Relaxed structures from a DFT study of Si at the Σ5 (310)[001] symmetric tilt grain boundary in fcc Al

They can include metastable forms and reference structures, such as a clean host or a free molecule. Learned potentials proposed many of the starting structures, and made any amorphous part.

A periodic cell (Al175Si), relaxed in r2SCAN with the first 24 atoms held:
176
Lattice="7.9893 6.3161 0 -7.9893 6.3161 0 0 0 28.652" pbc="T T T"
Al -0.998 0.87 0
Al -2.996 2.927 0
Al 0.999 2.927 0
Al -4.993 7.186 0
Al -0.999 7.186 0
Al 2.996 7.186 0
Al -2.996 9.243 0
Al 0.999 9.243 0
Al -2.996 5.407 1.286
Al 0.999 5.407 1.286
Al 4.993 5.407 1.286
Al 0.999 11.723 1.286
Al -0.998 3.461 1.794
Al 2.996 3.46 1.794
Al -0.999 9.777 1.794
Al 2.996 9.777 1.794
Al -0.998 3.461 26.858
Al 2.996 3.46 26.858
Al -0.999 9.777 26.858
Al 2.996 9.777 26.858
Al -2.996 5.407 27.366
Al 0.999 5.407 27.366
Al 4.993 5.407 27.366
Al 0.999 11.723 27.366
Al 1 1.571 2.382
Al -2.994 7.887 2.38
Al 0.999 7.887 2.38
Al 4.996 7.886 2.382
Al -4.992 6.023 3.044
Al -0.998 6.023 3.042
Al 2.997 6.021 3.044
Al 6.991 6.021 3.046
Al -2.991 4.094 3.726
Al 1.004 4.094 3.728
Al 4.998 4.093 3.726
Al 1.003 10.41 3.726
Al -0.995 2.21 4.305
Al -4.987 8.526 4.303
Al -0.994 8.527 4.303
Al 3 8.526 4.302
Al -6.985 6.637 4.954
Al -2.99 6.639 4.952
Al 1.005 6.637 4.952
Al 4.999 6.637 4.954
Al -4.986 4.742 5.583
Al -0.99 4.742 5.583
Al 3.005 4.742 5.584
Al -0.99 11.057 5.585
Al -2.99 2.841 6.222
Al 1.009 2.841 6.222
Al -2.987 9.159 6.222
Al 1.006 9.158 6.222
Al -0.987 0.942 6.849
Al -4.981 7.259 6.846
Al -0.985 7.26 6.848
Al 3.008 7.258 6.845
Al -2.987 5.365 7.489
Al 1.01 5.365 7.489
Al 5.005 5.363 7.494
Al 1.008 11.68 7.494
Al -0.985 3.467 8.113
Al 3.013 3.467 8.116
Al -0.985 9.783 8.122
Al 3.007 9.783 8.116
Al 1.015 1.566 8.754
Al -2.982 7.883 8.757
Al 1.011 7.885 8.756
Al 5.004 7.882 8.753
Al -4.979 5.988 9.381
Al -0.983 5.99 9.384
Al 3.013 5.988 9.38
Al 7.006 5.982 9.393
Al -2.982 4.099 10.028
Al 1.018 4.1 10.028
Al 5.015 4.095 10.046
Al 1.011 10.41 10.047
Al -0.982 2.213 10.602
Al -4.97 8.532 10.612
Al -0.981 8.533 10.623
Al 3.006 8.532 10.61
Al -6.971 6.598 11.293
Al -2.976 6.602 11.297
Al 1.021 6.603 11.294
Al 5.015 6.599 11.289
Al -4.979 4.737 11.947
Al -0.978 4.732 11.938
Al 3.023 4.737 11.947
Al -0.978 11.05 11.995
Al -2.977 2.844 12.527
Al 1.022 2.844 12.529
Al -2.955 9.159 12.575
Al 1.003 9.159 12.571
Al -0.978 0.91 13.04
Al -4.975 7.217 13.042
Al -0.975 7.204 13.044
Al 3.02 7.217 13.04
Al -0.977 3.4 14.322
Al 3.013 3.393 14.324
Si -0.972 9.658 14.322
Al 3.025 9.711 14.322
Al 5.058 5.425 14.355
Al -2.982 5.461 14.36
Al 1.026 5.46 14.367
Al 0.984 11.741 14.355
Al -0.977 0.924 15.613
Al -4.98 7.232 15.612
Al -0.98 7.224 15.609
Al 3.023 7.231 15.611
Al -2.979 2.858 16.125
Al 1.016 2.856 16.124
Al -2.961 9.175 16.08
Al 0.999 9.174 16.08
Al -4.984 4.747 16.7
Al -0.982 4.744 16.707
Al 3.019 4.747 16.702
Al -0.982 11.06 16.655
Al -6.975 6.607 17.359
Al -2.981 6.611 17.352
Al 1.018 6.611 17.353
Al 5.013 6.607 17.359
Al -0.984 2.225 18.047
Al -4.974 8.545 18.039
Al -0.985 8.546 18.029
Al 3.004 8.543 18.039
Al -2.984 4.11 18.622
Al 1.016 4.111 18.622
Al 5.012 4.106 18.606
Al 1.009 10.422 18.607
Al -4.981 5.995 19.269
Al -0.985 5.998 19.264
Al 3.01 5.995 19.267
Al 7.003 5.99 19.256
Al 1.015 1.573 19.897
Al -2.981 7.891 19.893
Al 1.011 7.891 19.894
Al 5.005 7.889 19.897
Al -0.986 3.475 20.538
Al 3.011 3.475 20.536
Al -0.987 9.79 20.53
Al 3.004 9.79 20.536
Al -2.984 5.372 21.161
Al 1.011 5.373 21.161
Al 5.005 5.37 21.157
Al 1.009 11.687 21.157
Al -0.992 0.948 21.803
Al -4.986 7.265 21.805
Al -0.991 7.267 21.804
Al 3.002 7.265 21.806
Al -2.991 2.846 22.43
Al 1.006 2.847 22.43
Al -2.989 9.163 22.43
Al 1.005 9.162 22.43
Al -4.99 4.746 23.069
Al -0.993 4.747 23.069
Al 3.001 4.747 23.067
Al -0.994 11.062 23.068
Al -6.985 6.641 23.699
Al -2.99 6.642 23.699
Al 1.005 6.642 23.7
Al 4.999 6.641 23.698
Al -0.995 2.211 24.348
Al -0.995 8.527 24.349
Al 2.998 8.527 24.349
Al -4.989 8.527 24.35
Al -2.992 4.094 24.926
Al 1.003 4.095 24.925
Al 4.998 4.094 24.927
Al 1.003 10.411 24.927
Al -4.992 6.025 25.609
Al -0.996 6.024 25.61
Al 2.998 6.024 25.608
Al 6.993 6.023 25.608
Al 0.998 1.569 26.271
Al -2.994 7.887 26.273
Al 1 7.887 26.272
Al 4.994 7.886 26.271

A periodic cell (Al175Si), relaxed in r2SCAN with the first 24 atoms held:
176
Lattice="7.9893 6.3161 0 -7.9893 6.3161 0 0 0 28.652" pbc="T T T"
Al -0.998 0.87 0
Al -2.996 2.927 0
Al 0.999 2.927 0
Al -4.993 7.186 0
Al -0.999 7.186 0
Al 2.996 7.186 0
Al -2.996 9.243 0
Al 0.999 9.243 0
Al -2.996 5.407 1.286
Al 0.999 5.407 1.286
Al 4.993 5.407 1.286
Al 0.999 11.723 1.286
Al -0.998 3.461 1.794
Al 2.996 3.46 1.794
Al -0.999 9.777 1.794
Al 2.996 9.777 1.794
Al -0.998 3.461 26.858
Al 2.996 3.46 26.858
Al -0.999 9.777 26.858
Al 2.996 9.777 26.858
Al -2.996 5.407 27.366
Al 0.999 5.407 27.366
Al 4.993 5.407 27.366
Al 0.999 11.723 27.366
Al 1 1.57 2.383
Al -2.996 7.887 2.381
Al 1 7.887 2.381
Al 4.995 7.888 2.381
Al -4.992 6.023 3.043
Al -0.998 6.022 3.046
Al 2.997 6.022 3.044
Al 6.991 6.023 3.044
Al -2.991 4.096 3.728
Al 1.002 4.095 3.727
Al 4.998 4.095 3.727
Al 1.003 10.41 3.727
Al -0.995 2.211 4.304
Al -4.99 8.528 4.304
Al -0.995 8.528 4.304
Al 3.001 8.527 4.303
Al -6.985 6.639 4.954
Al -2.992 6.64 4.953
Al 1.004 6.639 4.954
Al 4.998 6.638 4.954
Al -4.985 4.745 5.585
Al -0.991 4.745 5.587
Al 3.003 4.744 5.585
Al -0.991 11.062 5.585
Al -2.989 2.845 6.222
Al 1.004 2.844 6.223
Al -2.991 9.16 6.223
Al 1.006 9.16 6.223
Al -0.988 0.946 6.846
Al -4.983 7.262 6.846
Al -0.988 7.263 6.849
Al 3.007 7.263 6.846
Al -2.989 5.369 7.494
Al 1.008 5.37 7.495
Al 5.001 5.37 7.492
Al 1.01 11.685 7.493
Al -0.986 3.472 8.12
Al 3.008 3.472 8.116
Al -0.987 9.788 8.113
Al 3.009 9.786 8.116
Al 1.012 1.571 8.754
Al -2.984 7.883 8.757
Al 1.011 7.882 8.758
Al 5.004 7.886 8.753
Al -4.974 5.992 9.386
Al -0.983 5.993 9.394
Al 3.006 5.992 9.389
Al 7.005 5.991 9.383
Al -2.977 4.106 10.041
Al 1.01 4.108 10.042
Al 5.009 4.097 10.034
Al 1.016 10.413 10.037
Al -0.984 2.224 10.614
Al -4.976 8.535 10.608
Al -0.982 8.536 10.602
Al 3.009 8.533 10.608
Al -6.973 6.6 11.289
Al -2.967 6.605 11.316
Al 1.01 6.605 11.314
Al 5.013 6.6 11.287
Al 3.02 4.736 11.949
Al -4.98 4.736 11.954
Al -0.981 4.774 11.981
Al -0.978 11.05 11.953
Al -2.974 2.852 12.53
Al 1.017 2.852 12.532
Al -2.966 9.145 12.542
Al 1.01 9.143 12.546
Al -0.98 0.902 13.043
Al -4.984 7.218 13.039
Si -0.979 7.245 12.976
Al 3.028 7.216 13.038
Al -0.978 3.389 14.322
Al 3.026 3.378 14.322
Al -2.996 5.427 14.306
Al 1.045 5.423 14.324
Al -0.978 9.709 14.316
Al 3.013 9.693 14.322
Al 5.016 5.446 14.367
Al 1.021 11.759 14.363
Al -0.981 7.216 15.502
Al -0.976 0.916 15.615
Al -4.971 7.227 15.612
Al 3.016 7.225 15.612
Al -2.979 2.855 16.12
Al 1.017 2.854 16.119
Al -2.967 9.161 16.106
Al 1.002 9.161 16.104
Al -4.982 4.742 16.696
Al 3.016 4.741 16.697
Al -0.981 4.759 16.678
Al -0.982 11.067 16.697
Al -2.967 6.61 17.339
Al 1.002 6.61 17.337
Al -6.973 6.609 17.363
Al 5.011 6.608 17.362
Al -0.984 2.227 18.045
Al -4.976 8.539 18.041
Al -0.985 8.527 18.021
Al 3.006 8.538 18.041
Al -2.98 4.11 18.615
Al 1.012 4.11 18.615
Al 5.009 4.103 18.617
Al 1.012 10.419 18.618
Al -4.976 5.993 19.263
Al -0.985 5.991 19.26
Al 3.004 5.992 19.262
Al 7.003 5.992 19.266
Al 1.014 1.572 19.899
Al -2.981 7.884 19.893
Al 1.012 7.883 19.893
Al 5.004 7.888 19.899
Al -0.986 3.472 20.536
Al 3.006 3.472 20.536
Al -0.988 9.783 20.528
Al 3.007 9.788 20.536
Al -2.983 5.37 21.159
Al 1.008 5.371 21.16
Al 5.004 5.369 21.157
Al 1.01 11.684 21.157
Al -0.992 0.946 21.806
Al -4.985 7.262 21.804
Al -0.992 7.261 21.804
Al 3.001 7.261 21.804
Al -2.99 2.844 22.431
Al 1.005 2.845 22.431
Al -2.989 9.16 22.428
Al 1.004 9.159 22.428
Al -4.99 4.744 23.067
Al -0.994 4.746 23.069
Al 3 4.745 23.067
Al -0.995 11.06 23.065
Al -6.986 6.639 23.699
Al -2.99 6.64 23.699
Al 1.004 6.64 23.7
Al 4.998 6.639 23.699
Al -4.989 8.527 24.349
Al -0.995 8.526 24.349
Al 2.997 8.526 24.349
Al -0.995 2.21 24.351
Al -2.993 4.094 24.927
Al 1.003 4.093 24.927
Al 4.997 4.093 24.926
Al 1.002 10.409 24.925
Al -4.991 6.023 25.607
Al -0.997 6.025 25.61
Al 2.997 6.024 25.609
Al 6.993 6.023 25.608
Al 1 1.57 26.271
Al -2.994 7.886 26.271
Al 0.999 7.886 26.271
Al 4.994 7.886 26.271

A periodic cell (Al175Si), relaxed in r2SCAN with the first 24 atoms held:
176
Lattice="7.9893 6.3161 0 -7.9893 6.3161 0 0 0 28.652" pbc="T T T"
Al -0.998 0.87 0
Al -2.996 2.927 0
Al 0.999 2.927 0
Al -4.993 7.186 0
Al -0.999 7.186 0
Al 2.996 7.186 0
Al -2.996 9.243 0
Al 0.999 9.243 0
Al -2.996 5.407 1.286
Al 0.999 5.407 1.286
Al 4.993 5.407 1.286
Al 0.999 11.723 1.286
Al -0.998 3.461 1.794
Al 2.996 3.46 1.794
Al -0.999 9.777 1.794
Al 2.996 9.777 1.794
Al -0.998 3.461 26.858
Al 2.996 3.46 26.858
Al -0.999 9.777 26.858
Al 2.996 9.777 26.858
Al -2.996 5.407 27.366
Al 0.999 5.407 27.366
Al 4.993 5.407 27.366
Al 0.999 11.723 27.366
Al 1.001 1.569 2.379
Al -2.994 7.886 2.38
Al 0.999 7.885 2.378
Al 4.994 7.886 2.381
Al -4.993 6.02 3.043
Al -0.998 6.02 3.044
Al 2.997 6.021 3.042
Al 6.991 6.02 3.042
Al -2.991 4.09 3.726
Al 1.003 4.091 3.724
Al 4.997 4.092 3.723
Al 1.003 10.405 3.725
Al -0.994 2.207 4.301
Al -4.99 8.523 4.3
Al -0.994 8.522 4.301
Al 3 8.52 4.301
Al -6.986 6.632 4.95
Al -2.989 6.633 4.95
Al 1.005 6.632 4.95
Al 4.998 6.633 4.95
Al -4.986 4.736 5.581
Al -0.99 4.736 5.581
Al 3.004 4.737 5.578
Al -0.991 11.054 5.579
Al -2.989 2.835 6.218
Al 1.006 2.835 6.217
Al -2.989 9.154 6.215
Al 1.005 9.151 6.218
Al -0.988 0.936 6.842
Al -4.985 7.252 6.839
Al -0.985 7.252 6.841
Al 3.008 7.252 6.842
Al -2.987 5.356 7.484
Al 1.01 5.356 7.485
Al 5.003 5.358 7.488
Al 1.006 11.672 7.486
Al -0.983 3.457 8.112
Al 3.009 3.46 8.111
Al -0.985 9.774 8.112
Al 3.006 9.772 8.112
Al 1.01 1.557 8.748
Al -2.982 7.872 8.735
Al 1.012 7.872 8.749
Al 5.005 7.874 8.752
Al -4.985 5.975 9.376
Al -0.978 5.977 9.375
Al 3.009 5.977 9.38
Al 7.009 5.979 9.382
Al -2.98 4.08 10.025
Al 1.024 4.089 10.038
Al 5.011 4.078 10.026
Al 1.007 10.404 10.039
Al -0.969 2.206 10.613
Al -4.981 8.511 10.594
Al -0.978 8.512 10.594
Al 2.999 8.523 10.611
Al -6.971 6.59 11.307
Al -2.976 6.581 11.253
Al 1.021 6.591 11.3
Al 5.014 6.599 11.276
Al -4.981 4.729 11.94
Al -0.971 4.729 11.939
Al 3.045 4.724 11.943
Al -1.013 11.04 11.946
Si -2.975 9.089 12.403
Al -2.976 2.844 12.527
Al 1.056 2.839 12.561
Al 0.983 9.155 12.56
Al -0.991 0.891 13.044
Al -4.932 7.206 13.033
Al -1.014 7.203 13.033
Al 3.027 7.207 13.043
Al -0.974 3.398 14.316
Al 3.158 3.38 14.283
Al 1.047 5.418 14.348
Al -1.117 9.695 14.285
Al 3.015 9.713 14.316
Al 0.99 11.735 14.322
Al -2.977 5.437 14.382
Al 5.013 5.549 14.505
Al -0.945 0.949 15.618
Al -4.969 7.243 15.606
Al -0.983 7.241 15.607
Al 2.986 7.265 15.619
Al -2.978 2.869 16.119
Al 1.05 2.889 16.084
Al 0.981 9.204 16.083
Al -2.98 9.164 16.195
Al -4.983 4.756 16.697
Al -0.975 4.757 16.697
Al 3.011 4.762 16.687
Al -0.98 11.078 16.687
Al -6.966 6.627 17.366
Al -2.978 6.606 17.371
Al 1.008 6.625 17.364
Al 5.01 6.627 17.353
Al -0.976 2.241 18.041
Al 3.002 8.556 18.043
Al -0.978 8.55 18.054
Al -4.986 8.551 18.053
Al -2.98 4.113 18.623
Al 1.016 4.119 18.617
Al 5.008 4.126 18.636
Al 1.01 10.434 18.617
Al -4.979 6 19.272
Al -0.985 6.001 19.271
Al 3.009 6.005 19.263
Al 7.003 6.005 19.263
Al 1.01 1.582 19.903
Al -2.982 7.897 19.905
Al 1.015 7.896 19.904
Al 5.007 7.899 19.899
Al -0.985 3.483 20.539
Al 3.007 3.484 20.543
Al -0.986 9.799 20.543
Al 3.006 9.798 20.54
Al -2.984 5.378 21.164
Al 1.011 5.38 21.161
Al 5.005 5.382 21.166
Al 1.008 11.696 21.163
Al -0.993 0.955 21.809
Al -4.986 7.272 21.811
Al -0.991 7.272 21.81
Al 3.002 7.271 21.809
Al -2.989 2.851 22.433
Al 1.005 2.853 22.435
Al -2.988 9.169 22.435
Al 1.005 9.167 22.436
Al -4.989 4.752 23.071
Al -0.993 4.752 23.07
Al 3.001 4.752 23.073
Al -0.994 11.068 23.072
Al -6.986 6.645 23.703
Al -2.99 6.646 23.703
Al 1.004 6.645 23.703
Al 4.998 6.646 23.703
Al -0.995 2.214 24.351
Al -4.989 8.531 24.353
Al -0.996 8.531 24.353
Al 2.999 8.531 24.351
Al -2.991 4.097 24.927
Al 1.003 4.097 24.929
Al 4.999 4.097 24.928
Al 1.002 10.412 24.928
Al -4.991 6.027 25.612
Al -0.996 6.026 25.611
Al 2.998 6.027 25.611
Al 6.993 6.026 25.61
Al 1 1.572 26.273
Al -2.995 7.887 26.274
Al 1 7.888 26.273
Al 4.994 7.888 26.272

A periodic cell (Al176Si), relaxed in r2SCAN with the first 24 atoms held:
177
Lattice="7.9893 6.3161 0 -7.9893 6.3161 0 0 0 28.652" pbc="T T T"
Al -0.998 0.87 0
Al -2.996 2.927 0
Al 0.999 2.927 0
Al -4.993 7.186 0
Al -0.999 7.186 0
Al 2.996 7.186 0
Al -2.996 9.243 0
Al 0.999 9.243 0
Al -2.996 5.407 1.286
Al 0.999 5.407 1.286
Al 4.993 5.407 1.286
Al 0.999 11.723 1.286
Al -0.998 3.461 1.794
Al 2.996 3.46 1.794
Al -0.999 9.777 1.794
Al 2.996 9.777 1.794
Al -0.998 3.461 26.858
Al 2.996 3.46 26.858
Al -0.999 9.777 26.858
Al 2.996 9.777 26.858
Al -2.996 5.407 27.366
Al 0.999 5.407 27.366
Al 4.993 5.407 27.366
Al 0.999 11.723 27.366
Al 1 1.571 2.371
Al -2.997 7.888 2.372
Al 0.999 7.888 2.37
Al 4.998 7.888 2.373
Al -4.992 6.025 3.033
Al -1 6.022 3.033
Al 2.998 6.026 3.029
Al 6.991 6.024 3.03
Al -2.991 4.093 3.714
Al 1.001 4.092 3.715
Al 4.998 4.095 3.714
Al 1.004 10.408 3.716
Al -0.995 2.21 4.291
Al -4.99 8.527 4.291
Al -0.994 8.527 4.288
Al 3.002 8.528 4.29
Al -6.985 6.637 4.936
Al -2.989 6.636 4.938
Al 1.002 6.64 4.927
Al 5 6.637 4.936
Al -4.986 4.742 5.566
Al -0.993 4.743 5.563
Al 3.004 4.744 5.561
Al -0.99 11.059 5.564
Al -2.991 2.845 6.199
Al 1.005 2.841 6.202
Al -2.986 9.158 6.198
Al 1.008 9.157 6.207
Al -0.986 0.944 6.825
Al -4.984 7.26 6.826
Al -0.987 7.26 6.822
Al 3.007 7.263 6.822
Al 1.008 5.373 7.443
Al -2.989 5.368 7.465
Al 5.007 5.367 7.468
Al 1.01 11.68 7.468
Al -0.993 3.468 8.081
Al 3.017 3.468 8.08
Al -0.981 9.786 8.095
Al 3.004 9.787 8.095
Al 1.012 1.565 8.729
Al -2.978 7.888 8.713
Al 1.011 7.885 8.732
Al 5.002 7.889 8.711
Al -0.978 5.995 9.34
Al 3.006 5.993 9.339
Al -4.986 5.989 9.366
Al 7.014 5.986 9.362
Al 1.014 4.132 9.938
Al -2.983 4.094 10
Al 5.013 4.092 10
Al 1.015 10.422 10.025
Al -0.985 2.211 10.574
Al -4.975 8.524 10.574
Al -0.972 8.529 10.59
Al 3.002 8.53 10.592
Al -2.942 6.602 11.202
Al 4.98 6.601 11.199
Al -6.969 6.621 11.316
Al 1.02 6.589 11.284
Al -4.986 4.737 11.948
Al -1.004 4.742 11.92
Al 3.036 4.742 11.924
Al -0.966 11.053 11.946
Al 1.018 2.962 12.373
Al -2.983 2.866 12.498
Al 1.018 9.129 12.531
Al -2.969 9.182 12.5
Al -4.803 7.199 13.005
Al -1.001 7.197 13.031
Al 3.042 7.196 13.036
Al 6.838 7.194 13.013
Si 1.022 1.404 14.305
Al -0.966 3.39 14.323
Al 3.006 3.388 14.324
Al -2.973 5.394 14.333
Al -1.01 9.64 14.325
Al 3.048 9.639 14.327
Al 5.008 5.397 14.367
Al 1.021 5.458 14.365
Al 1.016 11.479 14.387
Al -1.125 0.891 15.65
Al -4.817 7.202 15.642
Al -1.008 7.199 15.621
Al 3.037 7.202 15.624
Al 1.013 9.12 16.133
Al -2.981 2.865 16.153
Al -2.978 9.183 16.151
Al 1.014 2.938 16.27
Al -4.985 4.733 16.706
Al -0.999 4.735 16.73
Al 3.025 4.737 16.727
Al -0.971 11.05 16.706
Al -6.971 6.61 17.351
Al -2.951 6.595 17.446
Al 1.014 6.585 17.367
Al 4.981 6.598 17.441
Al -0.986 2.211 18.077
Al -4.978 8.525 18.076
Al -0.977 8.529 18.062
Al 3.002 8.531 18.061
Al 1.013 10.419 18.633
Al -2.983 4.091 18.651
Al 1.01 4.126 18.708
Al 5.009 4.093 18.655
Al -4.989 5.984 19.288
Al -0.982 5.99 19.309
Al 3.004 5.992 19.308
Al 7.01 5.983 19.288
Al 1.012 1.561 19.923
Al -2.98 7.884 19.939
Al 1.012 7.882 19.92
Al 5.003 7.884 19.937
Al -0.997 3.465 20.572
Al 3.013 3.466 20.57
Al -0.985 9.785 20.559
Al 3.004 9.784 20.557
Al -2.988 5.364 21.188
Al 1.008 5.369 21.205
Al 5.005 5.365 21.186
Al 1.01 11.679 21.186
Al -0.989 0.939 21.827
Al -4.987 7.255 21.828
Al -0.992 7.259 21.832
Al 3.003 7.261 21.829
Al 1.007 9.154 22.446
Al -2.99 2.841 22.452
Al 1.006 2.839 22.452
Al -2.989 9.156 22.455
Al -4.99 4.741 23.088
Al -0.996 4.742 23.089
Al 3.002 4.741 23.09
Al -0.992 11.056 23.088
Al -6.985 6.636 23.717
Al -2.99 6.634 23.715
Al 1.004 6.639 23.725
Al 4.999 6.635 23.716
Al -0.995 2.205 24.364
Al -4.99 8.524 24.363
Al -0.995 8.524 24.364
Al 3 8.524 24.363
Al -2.991 4.091 24.939
Al 1.002 4.089 24.939
Al 4.996 4.091 24.94
Al 1.004 10.405 24.938
Al -4.991 6.026 25.619
Al -0.998 6.025 25.623
Al 2.999 6.023 25.622
Al 6.993 6.025 25.621
Al 1.001 1.569 26.282
Al -2.997 7.886 26.28
Al 1.001 7.885 26.283
Al 4.998 7.885 26.279

A periodic cell (Al175Si), relaxed in r2SCAN with the first 24 atoms held:
176
Lattice="7.9893 6.3161 0 -7.9893 6.3161 0 0 0 28.652" pbc="T T T"
Al -0.998 0.87 0
Al -2.996 2.927 0
Al 0.999 2.927 0
Al -4.993 7.186 0
Al -0.999 7.186 0
Al 2.996 7.186 0
Al -2.996 9.243 0
Al 0.999 9.243 0
Al -2.996 5.407 1.286
Al 0.999 5.407 1.286
Al 4.993 5.407 1.286
Al 0.999 11.723 1.286
Al -0.998 3.461 1.794
Al 2.996 3.46 1.794
Al -0.999 9.777 1.794
Al 2.996 9.777 1.794
Al -0.998 3.461 26.858
Al 2.996 3.46 26.858
Al -0.999 9.777 26.858
Al 2.996 9.777 26.858
Al -2.996 5.407 27.366
Al 0.999 5.407 27.366
Al 4.993 5.407 27.366
Al 0.999 11.723 27.366
Al 1 1.567 2.378
Al -2.995 7.884 2.379
Al 1 7.883 2.378
Al 4.996 7.884 2.378
Al -4.992 6.016 3.041
Al -0.998 6.016 3.043
Al 2.996 6.018 3.041
Al 6.991 6.018 3.04
Al -2.992 4.085 3.723
Al 1.003 4.086 3.724
Al 4.997 4.087 3.721
Al 1.003 10.403 3.722
Al -0.994 2.203 4.298
Al -4.989 8.518 4.299
Al -0.995 8.517 4.299
Al 3 8.518 4.298
Al -6.985 6.627 4.945
Al -2.991 6.626 4.947
Al 1.004 6.625 4.947
Al 4.997 6.628 4.944
Al -4.984 4.731 5.577
Al -0.991 4.728 5.58
Al 3.003 4.729 5.577
Al -0.992 11.048 5.573
Al -2.987 2.828 6.216
Al 1.005 2.827 6.216
Al -2.993 9.143 6.213
Al 1.009 9.144 6.214
Al -0.989 0.93 6.834
Al -4.983 7.241 6.837
Al -0.987 7.241 6.839
Al 3.008 7.242 6.837
Al -2.985 5.343 7.485
Al 1.006 5.346 7.485
Al 5.001 5.348 7.479
Al 1.011 11.664 7.478
Al -0.986 3.442 8.119
Al 3.005 3.446 8.107
Al -0.984 9.764 8.096
Al 3.013 9.762 8.11
Al -2.986 7.86 8.739
Al 1.012 7.861 8.741
Al 5.007 7.858 8.748
Al 1.011 1.543 8.75
Al -4.974 5.964 9.369
Al -0.985 5.963 9.38
Al 3.006 5.965 9.37
Al 7.006 5.967 9.354
Al -2.972 4.071 10.035
Al 1.007 4.072 10.038
Al 5.007 4.075 10.009
Al 1.021 10.39 10.008
Al -0.98 2.168 10.628
Al -4.978 8.503 10.602
Al -0.983 8.508 10.58
Al 3.014 8.502 10.601
Al -6.969 6.55 11.281
Al -2.971 6.589 11.284
Al 1.016 6.589 11.285
Al 5.007 6.553 11.278
Si -0.983 11.022 11.79
Al -4.954 4.713 11.93
Al 2.995 4.715 11.932
Al -0.979 4.728 11.963
Al -2.964 2.787 12.531
Al 1.007 2.786 12.534
Al -2.969 9.178 12.508
Al 1.016 9.178 12.509
Al 7.008 7.044 13.049
Al -4.974 7.185 13.044
Al -0.977 7.248 13.032
Al 3.018 7.186 13.045
Al -0.978 9.831 14.245
Al -0.977 3.362 14.31
Al 3.018 3.399 14.311
Al 3.021 9.713 14.311
Al -2.952 5.451 14.368
Al 1 5.45 14.376
Al -6.911 5.488 14.57
Al 4.95 5.487 14.58
Al -0.977 0.946 15.621
Al -4.937 7.277 15.623
Al -0.979 7.295 15.604
Al 2.978 7.276 15.624
Al -2.982 2.878 16.122
Al 1.018 2.879 16.12
Al -2.962 9.215 16.116
Al 0.999 9.213 16.114
Al -4.965 4.771 16.704
Al -0.982 4.778 16.675
Al 3 4.771 16.705
Al -0.981 11.089 16.716
Al -6.965 6.639 17.369
Al -2.967 6.635 17.367
Al 1.003 6.635 17.368
Al 5.001 6.638 17.369
Al -0.986 2.25 18.05
Al -4.975 8.57 18.05
Al -0.985 8.569 18.052
Al 3.004 8.568 18.052
Al -2.976 4.13 18.625
Al 1.008 4.131 18.626
Al 5.004 4.132 18.632
Al 1.016 10.448 18.632
Al -4.978 6.015 19.27
Al -0.985 6.013 19.273
Al 3.005 6.015 19.269
Al 7.003 6.017 19.269
Al 1.013 1.593 19.907
Al -2.982 7.907 19.907
Al 1.012 7.907 19.906
Al 5.005 7.908 19.907
Al -0.988 3.493 20.544
Al 3.006 3.494 20.545
Al -0.988 9.809 20.546
Al 3.008 9.809 20.544
Al -2.985 5.388 21.168
Al 1.009 5.388 21.167
Al 5.004 5.39 21.166
Al 1.01 11.706 21.167
Al -0.992 0.963 21.812
Al -4.987 7.28 21.813
Al -0.992 7.279 21.813
Al 3.002 7.28 21.813
Al -2.99 2.859 22.437
Al 1.005 2.859 22.436
Al -2.989 9.176 22.436
Al 1.006 9.176 22.437
Al -4.989 4.758 23.074
Al -0.994 4.757 23.074
Al 3.001 4.759 23.073
Al -0.994 11.076 23.073
Al -6.985 6.65 23.705
Al -2.99 6.651 23.705
Al 1.004 6.651 23.705
Al 4.999 6.651 23.706
Al -0.995 2.218 24.352
Al -4.99 8.534 24.353
Al -0.996 8.535 24.354
Al 2.998 8.535 24.353
Al -2.992 4.1 24.93
Al 1.003 4.1 24.929
Al 4.998 4.1 24.93
Al 1.002 10.417 24.929
Al -4.991 6.029 25.613
Al -0.997 6.03 25.613
Al 2.998 6.03 25.614
Al 6.994 6.029 25.614
Al 1 1.572 26.273
Al -2.995 7.889 26.275
Al 1.001 7.889 26.274
Al 4.994 7.89 26.273
